Relaxed structures from a DFT study of Sc on Ti's site at the prismatic ⟨a⟩ edge dislocation in Ti (P63/mmc)

They can include metastable forms and reference structures, such as a clean host or a free molecule. Learned potentials proposed many of the starting structures, and made any amorphous part.

The defect in the dipole's cell (ScTi647), relaxed in PBEsol with the first 426 atoms held:
648
Lattice="39.0903 0 0 1.3669 30.2865 0 0 0 9.1859" pbc="T T T"
Ti 35.373 1.464 0.001
Ti 38.375 1.549 0.001
Ti 2.349 1.72 0.001
Ti 5.351 1.794 0.001
Ti 8.366 1.8 0.001
Ti 11.387 1.804 0.001
Ti 14.396 1.802 0.001
Ti 36.849 3.979 0.001
Ti 0.764 4.079 0.001
Ti 3.854 4.269 0.001
Ti 6.862 4.295 0.001
Ti 9.87 4.295 0.001
Ti 12.877 4.305 0.001
Ti 38.282 6.525 0.001
Ti 2.228 6.642 0.002
Ti 5.391 6.898 0.001
Ti 8.375 6.884 0.002
Ti 11.351 6.891 0.001
Ti 36.578 9 0.001
Ti 39.423 9.109 0.001
Ti 3.113 9.296 0.001
Ti 5.839 9.607 0.001
Ti 8.523 9.632 0
Ti 11.192 9.638 0.001
Ti 37.869 11.627 0.001
Ti 1.561 11.802 0.001
Ti 4.327 12.024 0.001
Ti 7.117 12.158 0
Ti 9.85 12.176 0
Ti 12.583 12.172 0
Ti 36.386 14.142 0.001
Ti 39.161 14.312 0.001
Ti 2.85 14.49 0
Ti 5.649 14.619 0
Ti 14.035 14.642 0
Ti 8.451 14.713 0
Ti 11.234 14.721 0
Ti 34.924 16.655 0.001
Ti 37.693 16.821 0.001
Ti 1.383 16.986 0.001
Ti 4.19 17.102 0
Ti 15.478 17.134 0
Ti 7.008 17.199 0
Ti 12.66 17.216 0
Ti 9.834 17.254 0
Ti 30.769 19.231 0.002
Ti 33.468 19.152 0.001
Ti 36.209 19.306 0.001
Ti 19.756 19.527 0.001
Ti 38.987 19.47 0.001
Ti 2.712 19.585 0
Ti 16.933 19.626 0.001
Ti 5.546 19.679 0
Ti 8.393 19.742 0
Ti 14.098 19.705 0
Ti 11.25 19.751 0
Ti 34.741 21.741 0.002
Ti 24.06 21.888 0.001
Ti 32.104 21.859 0
Ti 37.467 21.936 0.001
Ti 1.205 22.046 0.001
Ti 21.252 21.999 0.001
Ti 4.048 22.139 0
Ti 18.423 22.095 0.001
Ti 6.919 22.209 0
Ti 9.806 22.24 0
Ti 12.693 22.23 0
Ti 15.567 22.177 0
Ti 26.202 24.34 0.001
Ti 35.342 24.343 0.001
Ti 29.25 24.415 0.001
Ti 32.283 24.418 0.001
Ti 23.085 24.453 0.001
Ti 38.474 24.483 0.001
Ti 2.381 24.583 0.001
Ti 17.145 24.63 0.001
Ti 20.098 24.551 0.001
Ti 5.343 24.656 0.001
Ti 8.299 24.703 0.001
Ti 11.252 24.716 0.001
Ti 14.201 24.69 0
Ti 24.738 26.79 0.001
Ti 27.73 26.785 0.001
Ti 30.761 26.802 0.001
Ti 33.795 26.784 0.001
Ti 36.793 26.791 0.001
Ti 21.702 26.948 0.001
Ti 39.858 26.967 0.001
Ti 3.774 27.076 0.001
Ti 6.763 27.138 0.001
Ti 15.732 27.129 0.001
Ti 18.709 27.059 0.001
Ti 9.754 27.17 0.001
Ti 12.748 27.167 0.001
Ti 32.27 29.225 0.001
Ti 35.273 29.254 0.001
Ti 38.268 29.313 0.001
Ti 2.236 29.48 0.001
Ti 20.234 29.476 0.001
Ti 5.241 29.573 0.001
Ti 8.236 29.614 0.001
Ti 11.249 29.623 0.001
Ti 14.257 29.614 0.001
Ti 17.243 29.571 0.001
Ti 33.896 0.686 2.298
Ti 36.899 0.769 2.298
Ti 0.867 0.935 2.298
Ti 3.864 1.004 2.298
Ti 6.856 1.041 2.298
Ti 9.875 1.048 2.298
Ti 12.889 1.037 2.298
Ti 15.872 0.995 2.297
Ti 35.368 3.178 2.298
Ti 38.373 3.281 2.298
Ti 2.346 3.454 2.298
Ti 5.339 3.489 2.298
Ti 8.357 3.471 2.298
Ti 11.383 3.473 2.298
Ti 14.395 3.491 2.297
Ti 36.776 5.669 2.298
Ti 0.678 5.772 2.298
Ti 3.771 5.925 2.298
Ti 6.843 5.861 2.298
Ti 9.865 5.852 2.298
Ti 12.887 5.869 2.298
Ti 38.002 8.199 2.298
Ti 1.756 8.311 2.298
Ti 7.156 8.42 2.299
Ti 9.861 8.409 2.297
Ti 12.566 8.43 2.298
Ti 4.507 8.522 2.297
Ti 36.501 10.655 2.298
Ti 39.325 10.765 2.298
Ti 3.027 10.933 2.298
Ti 8.491 11.031 2.296
Ti 11.216 11.036 2.297
Ti 5.783 11.106 2.297
Ti 37.844 13.247 2.298
Ti 1.539 13.408 2.297
Ti 4.312 13.583 2.297
Ti 7.101 13.678 2.296
Ti 9.845 13.676 2.296
Ti 12.59 13.691 2.296
Ti 36.382 15.738 2.298
Ti 39.16 15.911 2.297
Ti 2.842 16.089 2.297
Ti 5.642 16.208 2.297
Ti 14.029 16.231 2.296
Ti 8.444 16.283 2.297
Ti 11.225 16.29 2.296
Ti 32.136 18.089 2.298
Ti 34.911 18.2 2.297
Ti 37.671 18.414 2.297
Ti 1.352 18.601 2.297
Ti 4.16 18.729 2.297
Ti 18.306 18.656 2.297
Ti 6.988 18.82 2.297
Ti 12.653 18.835 2.297
Ti 15.484 18.76 2.297
Ti 9.82 18.866 2.297
Ti 28.109 20.615 2.298
Ti 30.764 20.632 2.299
Ti 33.42 20.626 2.297
Ti 25.404 20.86 2.297
Ti 36.125 20.921 2.298
Ti 22.653 21.05 2.297
Ti 38.881 21.12 2.297
Ti 2.621 21.239 2.297
Ti 19.839 21.173 2.297
Ti 5.482 21.335 2.297
Ti 16.987 21.277 2.297
Ti 8.358 21.395 2.297
Ti 11.242 21.402 2.297
Ti 14.12 21.357 2.297
Ti 27.789 23.342 2.298
Ti 30.766 23.388 2.298
Ti 33.743 23.352 2.298
Ti 24.649 23.554 2.298
Ti 36.908 23.605 2.297
Ti 21.61 23.662 2.297
Ti 39.953 23.716 2.297
Ti 3.851 23.811 2.297
Ti 15.668 23.847 2.297
Ti 18.626 23.76 2.297
Ti 6.816 23.886 2.297
Ti 9.772 23.919 2.297
Ti 12.721 23.905 2.297
Ti 26.248 25.973 2.297
Ti 29.251 25.974 2.297
Ti 32.269 25.979 2.297
Ti 35.276 25.988 2.297
Ti 23.175 26.125 2.297
Ti 20.179 26.227 2.297
Ti 38.375 26.168 2.297
Ti 2.291 26.268 2.297
Ti 5.279 26.346 2.297
Ti 17.201 26.312 2.297
Ti 8.265 26.399 2.297
Ti 11.247 26.414 2.297
Ti 14.226 26.38 2.297
Ti 30.754 28.475 2.297
Ti 33.778 28.474 2.297
Ti 36.784 28.528 2.297
Ti 21.695 28.668 2.297
Ti 39.85 28.698 2.297
Ti 3.764 28.789 2.297
Ti 6.75 28.849 2.297
Ti 15.731 28.833 2.297
Ti 18.706 28.764 2.297
Ti 9.744 28.885 2.297
Ti 12.745 28.879 2.297
Ti 35.373 1.464 4.594
Ti 38.375 1.549 4.594
Ti 2.349 1.72 4.594
Ti 5.351 1.794 4.594
Ti 8.366 1.8 4.594
Ti 11.387 1.803 4.594
Ti 14.396 1.802 4.594
Ti 36.849 3.979 4.594
Ti 0.764 4.079 4.594
Ti 3.854 4.269 4.594
Ti 6.862 4.295 4.594
Ti 9.87 4.295 4.594
Ti 12.877 4.305 4.594
Ti 38.282 6.525 4.594
Ti 2.228 6.642 4.595
Ti 5.39 6.898 4.594
Ti 8.375 6.884 4.595
Ti 11.351 6.89 4.594
Ti 36.578 9 4.594
Ti 39.423 9.109 4.594
Ti 3.113 9.296 4.594
Ti 5.839 9.607 4.594
Ti 8.523 9.632 4.593
Ti 11.192 9.638 4.594
Ti 37.869 11.626 4.594
Ti 1.561 11.802 4.594
Ti 4.327 12.024 4.593
Ti 7.117 12.158 4.593
Ti 9.85 12.176 4.593
Ti 12.583 12.172 4.593
Ti 36.386 14.142 4.594
Ti 39.161 14.313 4.594
Ti 2.85 14.49 4.593
Ti 5.649 14.619 4.593
Ti 14.035 14.642 4.593
Ti 8.451 14.714 4.593
Ti 11.234 14.721 4.593
Ti 34.924 16.655 4.594
Ti 37.693 16.821 4.594
Ti 1.383 16.986 4.594
Ti 4.19 17.102 4.593
Ti 15.478 17.134 4.593
Ti 7.008 17.199 4.593
Ti 12.66 17.216 4.593
Ti 9.834 17.254 4.593
Ti 30.769 19.231 4.595
Ti 33.469 19.152 4.594
Ti 36.209 19.306 4.594
Ti 19.756 19.527 4.594
Ti 38.987 19.47 4.594
Ti 2.712 19.585 4.593
Ti 16.933 19.626 4.593
Ti 5.546 19.679 4.593
Ti 8.393 19.742 4.593
Ti 14.098 19.705 4.593
Ti 11.25 19.751 4.593
Ti 26.777 21.735 4.591
Ti 34.741 21.741 4.595
Ti 24.06 21.888 4.594
Ti 29.419 21.854 4.593
Ti 32.104 21.858 4.592
Ti 37.467 21.935 4.594
Ti 1.205 22.046 4.594
Ti 21.252 21.999 4.594
Ti 4.048 22.139 4.593
Ti 18.423 22.095 4.593
Ti 6.919 22.209 4.593
Ti 9.806 22.24 4.593
Ti 12.693 22.23 4.593
Ti 15.567 22.177 4.593
Ti 26.202 24.34 4.594
Ti 35.342 24.343 4.594
Ti 29.249 24.415 4.594
Ti 32.283 24.418 4.594
Ti 23.085 24.453 4.594
Ti 38.474 24.483 4.594
Ti 2.381 24.582 4.593
Ti 17.145 24.63 4.593
Ti 20.098 24.551 4.594
Ti 5.343 24.656 4.594
Ti 8.299 24.703 4.593
Ti 11.252 24.716 4.593
Ti 14.201 24.69 4.593
Ti 24.738 26.79 4.594
Ti 27.73 26.785 4.594
Ti 30.761 26.802 4.594
Ti 33.795 26.784 4.594
Ti 36.793 26.791 4.594
Ti 21.702 26.948 4.594
Ti 39.858 26.967 4.594
Ti 3.774 27.076 4.594
Ti 6.763 27.138 4.594
Ti 15.732 27.129 4.594
Ti 18.709 27.059 4.594
Ti 9.754 27.17 4.594
Ti 12.748 27.167 4.594
Ti 32.27 29.225 4.594
Ti 35.273 29.254 4.594
Ti 38.268 29.313 4.594
Ti 2.236 29.48 4.594
Ti 20.234 29.476 4.594
Ti 5.241 29.573 4.594
Ti 8.236 29.614 4.594
Ti 11.249 29.623 4.594
Ti 14.257 29.615 4.594
Ti 17.243 29.571 4.594
Ti 33.896 0.685 6.891
Ti 36.899 0.769 6.89
Ti 0.867 0.935 6.891
Ti 3.864 1.004 6.89
Ti 6.856 1.041 6.891
Ti 9.875 1.048 6.891
Ti 12.889 1.037 6.89
Ti 15.872 0.995 6.89
Ti 35.368 3.178 6.891
Ti 38.373 3.281 6.891
Ti 2.346 3.454 6.891
Ti 5.339 3.489 6.891
Ti 8.357 3.471 6.891
Ti 11.383 3.473 6.891
Ti 14.395 3.491 6.89
Ti 36.776 5.669 6.891
Ti 0.678 5.773 6.891
Ti 3.771 5.925 6.891
Ti 6.843 5.861 6.89
Ti 9.865 5.852 6.891
Ti 12.887 5.869 6.891
Ti 38.002 8.199 6.891
Ti 1.756 8.311 6.891
Ti 7.156 8.42 6.893
Ti 9.861 8.409 6.89
Ti 12.566 8.43 6.89
Ti 4.507 8.522 6.89
Ti 36.501 10.655 6.891
Ti 39.325 10.765 6.891
Ti 3.027 10.933 6.891
Ti 8.491 11.031 6.889
Ti 11.216 11.037 6.89
Ti 5.783 11.106 6.89
Ti 37.844 13.247 6.891
Ti 1.539 13.408 6.89
Ti 4.312 13.583 6.89
Ti 7.101 13.678 6.889
Ti 9.845 13.676 6.89
Ti 12.59 13.691 6.889
Ti 36.382 15.738 6.891
Ti 39.16 15.911 6.89
Ti 2.842 16.089 6.89
Ti 5.642 16.209 6.89
Ti 14.029 16.231 6.89
Ti 8.444 16.283 6.89
Ti 11.226 16.29 6.89
Ti 32.136 18.089 6.891
Ti 34.912 18.2 6.89
Ti 37.67 18.414 6.89
Ti 1.352 18.601 6.89
Ti 4.16 18.729 6.89
Ti 18.306 18.656 6.89
Ti 6.988 18.82 6.89
Ti 12.653 18.835 6.89
Ti 15.484 18.76 6.89
Ti 9.82 18.866 6.89
Ti 28.108 20.614 6.891
Ti 30.764 20.632 6.891
Ti 33.42 20.626 6.89
Ti 25.404 20.861 6.89
Ti 36.125 20.92 6.891
Ti 22.653 21.05 6.89
Ti 38.881 21.12 6.891
Ti 2.621 21.239 6.89
Ti 19.839 21.173 6.89
Ti 5.482 21.335 6.89
Ti 16.987 21.277 6.89
Ti 8.358 21.395 6.89
Ti 11.242 21.402 6.89
Ti 14.12 21.357 6.89
Ti 27.79 23.342 6.891
Ti 30.766 23.387 6.891
Ti 33.743 23.352 6.891
Ti 24.649 23.554 6.891
Ti 36.907 23.605 6.89
Ti 21.61 23.662 6.89
Ti 39.953 23.716 6.89
Ti 3.851 23.811 6.89
Ti 15.668 23.847 6.89
Ti 18.626 23.76 6.89
Ti 6.816 23.886 6.89
Ti 9.772 23.919 6.89
Ti 12.721 23.905 6.89
Ti 26.248 25.973 6.89
Ti 29.251 25.974 6.89
Ti 32.269 25.979 6.89
Ti 35.276 25.987 6.89
Ti 23.175 26.124 6.89
Ti 20.179 26.227 6.89
Ti 38.375 26.168 6.89
Ti 2.291 26.268 6.89
Ti 5.279 26.346 6.89
Ti 17.201 26.312 6.89
Ti 8.265 26.399 6.89
Ti 11.247 26.414 6.89
Ti 14.226 26.38 6.89
Ti 30.754 28.475 6.89
Ti 33.778 28.474 6.89
Ti 36.784 28.528 6.89
Ti 21.695 28.668 6.89
Ti 39.85 28.698 6.89
Ti 3.764 28.789 6.89
Ti 6.75 28.849 6.89
Ti 15.731 28.832 6.89
Ti 18.706 28.764 6.89
Ti 9.744 28.885 6.89
Ti 12.745 28.879 6.89
Ti 26.777 21.735 9.185
Ti 29.419 21.854 9.185
Ti 26.393 1.414 0.001
Ti 29.393 1.38 0.001
Ti 32.387 1.409 0.001
Ti 23.409 1.477 0.001
Ti 20.42 1.565 0.001
Ti 17.386 1.729 0.001
Ti 24.916 3.921 0.001
Ti 27.91 3.861 0.001
Ti 30.881 3.865 0.001
Ti 33.864 3.909 0.001
Ti 21.925 4.002 0.001
Ti 18.942 4.112 0.001
Ti 15.877 4.289 0.001
Ti 23.45 6.44 0
Ti 26.469 6.353 0.001
Ti 29.395 6.356 0.001
Ti 32.343 6.373 0.001
Ti 35.304 6.436 0.001
Ti 20.497 6.571 0
Ti 17.48 6.684 0.001
Ti 14.331 6.92 0.001
Ti 27.997 8.885 0.001
Ti 30.844 8.874 0.002
Ti 33.718 8.913 0.001
Ti 22.154 9.047 0
Sc 25.07 8.963 0
Ti 19.356 9.166 0.001
Ti 16.591 9.343 0.001
Ti 13.871 9.629 0.001
Ti 29.394 11.425 0.001
Ti 32.229 11.431 0.001
Ti 26.572 11.532 0.001
Ti 35.056 11.51 0.001
Ti 23.708 11.623 0.002
Ti 20.912 11.707 0.001
Ti 18.134 11.865 0.001
Ti 15.369 12.059 0.001
Ti 27.998 14.032 0.002
Ti 30.792 13.975 0.002
Ti 33.588 14.033 0.001
Ti 25.189 14.112 0.001
Ti 22.395 14.247 0.001
Ti 19.617 14.388 0.001
Ti 16.834 14.533 0.001
Ti 26.633 16.632 0.002
Ti 29.414 16.578 0.002
Ti 32.145 16.574 0.002
Ti 23.858 16.762 0.001
Ti 21.079 16.91 0.001
Ti 18.286 17.035 0.001
Ti 28.067 19.151 0.002
Ti 25.328 19.263 0.001
Ti 22.557 19.408 0.001
Ti 29.244 29.224 0.001
Ti 23.264 29.319 0.001
Ti 26.247 29.256 0.001
Ti 24.876 0.684 2.297
Ti 27.875 0.655 2.297
Ti 30.897 0.652 2.298
Ti 21.884 0.765 2.297
Ti 18.851 0.918 2.297
Ti 26.388 3.128 2.297
Ti 29.388 3.096 2.299
Ti 32.38 3.123 2.299
Ti 23.403 3.187 2.297
Ti 20.408 3.285 2.298
Ti 17.374 3.453 2.297
Ti 24.952 5.627 2.296
Ti 27.912 5.558 2.303
Ti 30.861 5.564 2.3
Ti 33.818 5.603 2.298
Ti 21.991 5.683 2.301
Ti 19.018 5.794 2.298
Ti 15.947 5.939 2.298
Ti 26.533 8.047 2.326
Ti 29.393 8.041 2.303
Ti 23.583 8.123 2.328
Ti 32.275 8.055 2.298
Ti 35.151 8.11 2.298
Ti 20.767 8.239 2.304
Ti 17.946 8.349 2.299
Ti 15.207 8.545 2.298
Ti 27.941 10.543 2.295
Ti 30.805 10.533 2.297
Ti 33.661 10.57 2.298
Ti 22.282 10.701 2.294
Ti 25.106 10.666 2.329
Ti 19.463 10.822 2.296
Ti 16.68 10.976 2.297
Ti 13.924 11.127 2.297
Ti 29.373 13.039 2.297
Ti 26.558 13.119 2.304
Ti 32.211 13.051 2.297
Ti 35.033 13.135 2.298
Ti 23.731 13.213 2.302
Ti 20.939 13.321 2.297
Ti 18.157 13.468 2.296
Ti 15.381 13.617 2.297
Ti 30.781 15.542 2.298
Ti 27.985 15.603 2.299
Ti 33.584 15.616 2.298
Ti 25.184 15.701 2.299
Ti 22.394 15.843 2.298
Ti 19.62 15.993 2.297
Ti 16.835 16.132 2.297
Ti 29.41 18.086 2.298
Ti 26.639 18.171 2.299
Ti 23.875 18.349 2.298
Ti 21.102 18.519 2.297
Ti 24.736 28.515 2.297
Ti 27.733 28.469 2.297
Ti 26.39 1.416 4.594
Ti 29.391 1.381 4.594
Ti 32.386 1.41 4.594
Ti 23.412 1.478 4.594
Ti 20.422 1.566 4.594
Ti 17.387 1.73 4.594
Ti 24.915 3.93 4.594
Ti 27.899 3.864 4.594
Ti 30.875 3.867 4.594
Ti 33.862 3.909 4.594
Ti 21.934 4.003 4.593
Ti 18.946 4.113 4.594
Ti 15.878 4.289 4.594
Ti 26.434 6.385 4.593
Ti 29.383 6.363 4.594
Ti 32.338 6.375 4.594
Ti 35.303 6.436 4.594
Ti 23.478 6.465 4.593
Ti 20.506 6.573 4.594
Ti 17.483 6.685 4.594
Ti 14.331 6.92 4.594
Ti 27.952 8.899 4.594
Ti 30.838 8.879 4.594
Ti 33.716 8.914 4.594
Ti 25.071 8.96 4.595
Ti 22.202 9.065 4.594
Ti 19.364 9.173 4.594
Ti 16.593 9.343 4.594
Ti 13.872 9.629 4.594
Ti 29.386 11.419 4.594
Ti 32.226 11.432 4.594
Ti 26.564 11.486 4.594
Ti 35.056 11.509 4.594
Ti 23.717 11.582 4.593
Ti 20.92 11.7 4.594
Ti 18.138 11.866 4.594
Ti 15.37 12.06 4.593
Ti 28 14.024 4.594
Ti 30.792 13.971 4.594
Ti 33.587 14.032 4.594
Ti 25.188 14.102 4.595
Ti 22.394 14.239 4.594
Ti 19.618 14.386 4.593
Ti 16.834 14.533 4.593
Ti 26.632 16.626 4.595
Ti 29.413 16.576 4.595
Ti 32.145 16.573 4.595
Ti 23.858 16.758 4.594
Ti 21.079 16.908 4.594
Ti 18.286 17.034 4.594
Ti 28.067 19.149 4.595
Ti 25.328 19.261 4.594
Ti 22.557 19.407 4.594
Ti 29.244 29.225 4.594
Ti 23.265 29.319 4.594
Ti 26.247 29.257 4.594
Ti 24.876 0.684 6.891
Ti 27.875 0.655 6.89
Ti 30.897 0.652 6.89
Ti 21.884 0.765 6.89
Ti 18.851 0.918 6.89
Ti 26.388 3.128 6.892
Ti 29.388 3.096 6.89
Ti 32.38 3.123 6.89
Ti 23.402 3.187 6.891
Ti 20.407 3.285 6.889
Ti 17.374 3.453 6.889
Ti 24.951 5.628 6.893
Ti 27.912 5.558 6.885
Ti 30.861 5.564 6.889
Ti 33.817 5.602 6.89
Ti 21.992 5.683 6.886
Ti 19.017 5.794 6.889
Ti 15.947 5.94 6.89
Ti 26.535 8.047 6.863
Ti 29.394 8.041 6.885
Ti 23.583 8.122 6.862
Ti 32.275 8.055 6.89
Ti 35.151 8.11 6.891
Ti 20.767 8.24 6.883
Ti 17.946 8.349 6.889
Ti 15.207 8.545 6.89
Ti 27.94 10.543 6.893
Ti 30.805 10.533 6.891
Ti 33.661 10.571 6.891
Ti 22.284 10.702 6.893
Ti 25.106 10.667 6.859
Ti 19.463 10.821 6.891
Ti 16.68 10.976 6.889
Ti 13.924 11.127 6.889
Ti 29.373 13.039 6.891
Ti 26.559 13.12 6.885
Ti 32.21 13.051 6.891
Ti 35.033 13.135 6.891
Ti 23.731 13.212 6.886
Ti 20.939 13.323 6.89
Ti 18.157 13.469 6.89
Ti 15.382 13.617 6.89
Ti 30.781 15.542 6.89
Ti 27.985 15.603 6.89
Ti 33.584 15.616 6.891
Ti 25.184 15.702 6.889
Ti 22.395 15.842 6.889
Ti 19.62 15.992 6.89
Ti 16.835 16.132 6.89
Ti 29.41 18.086 6.891
Ti 26.639 18.17 6.89
Ti 23.875 18.349 6.89
Ti 21.102 18.519 6.89
Ti 24.735 28.514 6.89
Ti 27.733 28.469 6.89

The defect in the perfect supercell (ScTi255), relaxed in PBEsol with the first 38 atoms held:
256
Lattice="23.2114 0 0 11.6057 20.1017 0 0 0 9.1859" pbc="T T T"
Ti 11.606 1.675 0
Ti 11.606 6.701 0
Ti 10.155 9.213 0
Ti 13.056 9.213 0
Ti 17.409 11.726 0
Ti 29.014 11.726 0
Ti 21.761 14.239 0
Ti 24.662 14.239 0
Ti 23.212 16.751 0
Ti 11.606 3.35 2.297
Ti 11.606 8.376 2.297
Ti 7.254 10.888 2.297
Ti 15.958 10.888 2.297
Ti 20.31 13.401 2.297
Ti 23.212 13.401 2.297
Ti 26.113 13.401 2.297
Ti 21.761 15.914 2.297
Ti 24.662 15.914 2.297
Ti 23.212 18.427 2.297
Ti 11.606 1.675 4.593
Ti 11.606 6.701 4.593
Ti 10.155 9.213 4.593
Ti 13.056 9.213 4.593
Ti 17.409 11.726 4.593
Ti 29.014 11.726 4.593
Ti 21.761 14.239 4.593
Ti 24.662 14.239 4.593
Ti 23.212 16.751 4.593
Ti 11.606 3.35 6.889
Ti 11.606 8.376 6.889
Ti 7.254 10.888 6.889
Ti 15.958 10.888 6.889
Ti 20.31 13.401 6.889
Ti 23.212 13.401 6.889
Ti 26.113 13.401 6.889
Ti 21.761 15.914 6.889
Ti 24.662 15.914 6.889
Ti 23.212 18.427 6.889
Ti 2.957 1.671 0
Ti 5.822 1.672 -0.001
Ti 8.713 1.675 0
Ti 14.501 1.676 0
Ti 17.392 1.673 0
Ti 20.258 1.67 0
Sc 23.212 1.676 0.001
Ti 4.363 4.194 0
Ti 7.259 4.189 0
Ti 10.158 4.189 0
Ti 13.057 4.189 0
Ti 15.955 4.19 0
Ti 18.852 4.194 0
Ti 21.74 4.237 0
Ti 24.685 4.237 -0.001
Ti 5.807 6.704 0
Ti 8.706 6.702 0
Ti 14.506 6.702 0
Ti 17.407 6.705 0
Ti 20.305 6.718 0
Ti 23.212 6.714 -0.001
Ti 26.12 6.718 -0.001
Ti 7.256 9.214 0
Ti 15.957 9.214 0
Ti 18.857 9.221 0
Ti 21.761 9.22 0
Ti 24.664 9.219 0
Ti 27.568 9.22 0
Ti 8.706 11.725 0
Ti 11.607 11.724 0
Ti 14.508 11.724 0
Ti 20.31 11.728 0
Ti 23.212 11.729 0
Ti 26.114 11.728 0
Ti 10.155 14.235 0
Ti 13.059 14.234 0
Ti 15.963 14.232 0
Ti 18.861 14.238 0
Ti 27.564 14.238 0
Ti 30.462 14.233 0
Ti 11.607 16.741 0
Ti 14.52 16.738 0
Ti 17.415 16.748 0
Ti 29.011 16.749 0
Ti 31.906 16.738 0
Ti 20.313 16.75 0
Ti 26.112 16.751 0
Ti 13.09 19.221 0
Ti 33.337 19.222 -0.001
Ti 18.866 19.262 0
Ti 21.764 19.264 0
Ti 24.662 19.264 0
Ti 27.56 19.263 0
Ti 30.456 19.259 0
Ti 1.493 0.812 2.322
Ti 4.369 0.835 2.3
Ti 7.262 0.836 2.297
Ti 10.156 0.837 2.297
Ti 13.053 0.837 2.297
Ti 15.948 0.836 2.297
Ti 18.841 0.836 2.301
Ti 21.716 0.812 2.323
Ti 2.892 3.345 2.293
Ti 5.802 3.348 2.296
Ti 8.704 3.349 2.297
Ti 14.507 3.35 2.296
Ti 17.408 3.349 2.296
Ti 20.317 3.345 2.295
Ti 23.21 3.399 2.323
Ti 4.35 5.863 2.296
Ti 7.252 5.862 2.296
Ti 10.154 5.863 2.296
Ti 13.055 5.863 2.297
Ti 15.957 5.863 2.296
Ti 18.859 5.863 2.296
Ti 21.752 5.878 2.301
Ti 24.668 5.878 2.3
Ti 5.802 8.376 2.297
Ti 8.703 8.374 2.296
Ti 14.506 8.375 2.296
Ti 17.408 8.376 2.297
Ti 20.305 8.383 2.297
Ti 23.21 8.383 2.298
Ti 26.115 8.383 2.297
Ti 10.154 10.887 2.297
Ti 13.056 10.887 2.297
Ti 18.858 10.891 2.297
Ti 21.76 10.892 2.297
Ti 24.662 10.892 2.297
Ti 27.564 10.89 2.297
Ti 8.703 13.401 2.297
Ti 11.605 13.4 2.296
Ti 14.507 13.401 2.297
Ti 17.41 13.398 2.297
Ti 29.012 13.398 2.297
Ti 10.154 15.914 2.296
Ti 13.056 15.913 2.296
Ti 15.963 15.905 2.297
Ti 18.862 15.911 2.297
Ti 27.56 15.911 2.297
Ti 30.459 15.906 2.297
Ti 11.605 18.435 2.294
Ti 14.516 18.412 2.301
Ti 17.414 18.422 2.297
Ti 20.313 18.424 2.297
Ti 26.11 18.425 2.297
Ti 29.008 18.422 2.298
Ti 31.905 18.411 2.301
Ti 2.913 1.68 4.592
Ti 5.816 1.677 4.592
Ti 8.711 1.676 4.593
Ti 14.502 1.677 4.593
Ti 17.398 1.678 4.593
Ti 20.3 1.681 4.593
Ti 23.213 1.675 4.592
Ti 4.354 4.189 4.592
Ti 7.256 4.19 4.593
Ti 10.157 4.189 4.593
Ti 13.057 4.19 4.593
Ti 15.958 4.19 4.593
Ti 18.861 4.189 4.593
Ti 21.753 4.195 4.593
Ti 24.673 4.196 4.592
Ti 5.806 6.702 4.593
Ti 8.706 6.701 4.593
Ti 14.507 6.702 4.593
Ti 17.407 6.702 4.593
Ti 20.303 6.711 4.593
Ti 23.213 6.702 4.592
Ti 26.121 6.71 4.593
Ti 7.256 9.214 4.593
Ti 15.957 9.214 4.593
Ti 18.857 9.219 4.593
Ti 21.761 9.215 4.593
Ti 24.664 9.215 4.593
Ti 27.568 9.219 4.593
Ti 8.706 11.726 4.593
Ti 11.607 11.725 4.593
Ti 14.507 11.725 4.593
Ti 20.31 11.727 4.593
Ti 23.212 11.727 4.593
Ti 26.114 11.727 4.593
Ti 10.157 14.237 4.593
Ti 13.057 14.237 4.593
Ti 15.962 14.234 4.593
Ti 18.86 14.238 4.593
Ti 27.565 14.239 4.593
Ti 30.464 14.234 4.593
Ti 14.513 16.74 4.592
Ti 31.913 16.741 4.593
Ti 11.607 16.752 4.593
Ti 17.41 16.751 4.593
Ti 20.311 16.752 4.593
Ti 26.114 16.752 4.593
Ti 29.016 16.751 4.593
Ti 13.059 19.253 4.592
Ti 15.96 19.264 4.592
Ti 18.862 19.265 4.593
Ti 21.763 19.265 4.593
Ti 24.664 19.265 4.593
Ti 27.565 19.265 4.593
Ti 30.466 19.265 4.592
Ti 33.367 19.253 4.592
Ti 1.493 0.812 6.86
Ti 4.368 0.836 6.883
Ti 7.261 0.836 6.888
Ti 10.157 0.837 6.889
Ti 13.053 0.837 6.889
Ti 15.948 0.836 6.889
Ti 18.841 0.836 6.884
Ti 21.718 0.813 6.86
Ti 2.892 3.345 6.889
Ti 5.802 3.349 6.889
Ti 8.704 3.349 6.889
Ti 14.507 3.349 6.889
Ti 17.408 3.349 6.89
Ti 20.317 3.345 6.891
Ti 23.21 3.398 6.859
Ti 4.35 5.862 6.889
Ti 7.252 5.862 6.89
Ti 10.154 5.863 6.889
Ti 13.055 5.863 6.89
Ti 15.957 5.863 6.89
Ti 18.859 5.863 6.89
Ti 21.752 5.878 6.884
Ti 24.668 5.878 6.883
Ti 5.802 8.375 6.889
Ti 8.703 8.374 6.889
Ti 14.506 8.375 6.889
Ti 17.408 8.376 6.889
Ti 20.305 8.383 6.889
Ti 23.21 8.382 6.887
Ti 26.115 8.383 6.888
Ti 10.154 10.887 6.889
Ti 13.056 10.888 6.889
Ti 18.858 10.891 6.889
Ti 21.76 10.892 6.889
Ti 24.662 10.892 6.889
Ti 27.564 10.89 6.889
Ti 8.704 13.401 6.889
Ti 11.605 13.4 6.89
Ti 14.507 13.4 6.889
Ti 17.41 13.398 6.889
Ti 29.012 13.398 6.889
Ti 10.154 15.914 6.89
Ti 13.057 15.913 6.89
Ti 15.962 15.906 6.889
Ti 18.862 15.911 6.889
Ti 27.56 15.912 6.889
Ti 30.459 15.906 6.888
Ti 11.605 18.436 6.89
Ti 14.516 18.411 6.883
Ti 17.414 18.422 6.887
Ti 20.313 18.424 6.889
Ti 26.11 18.425 6.889
Ti 29.008 18.423 6.888
Ti 31.906 18.412 6.884
Ti 15.97 19.258 9.185
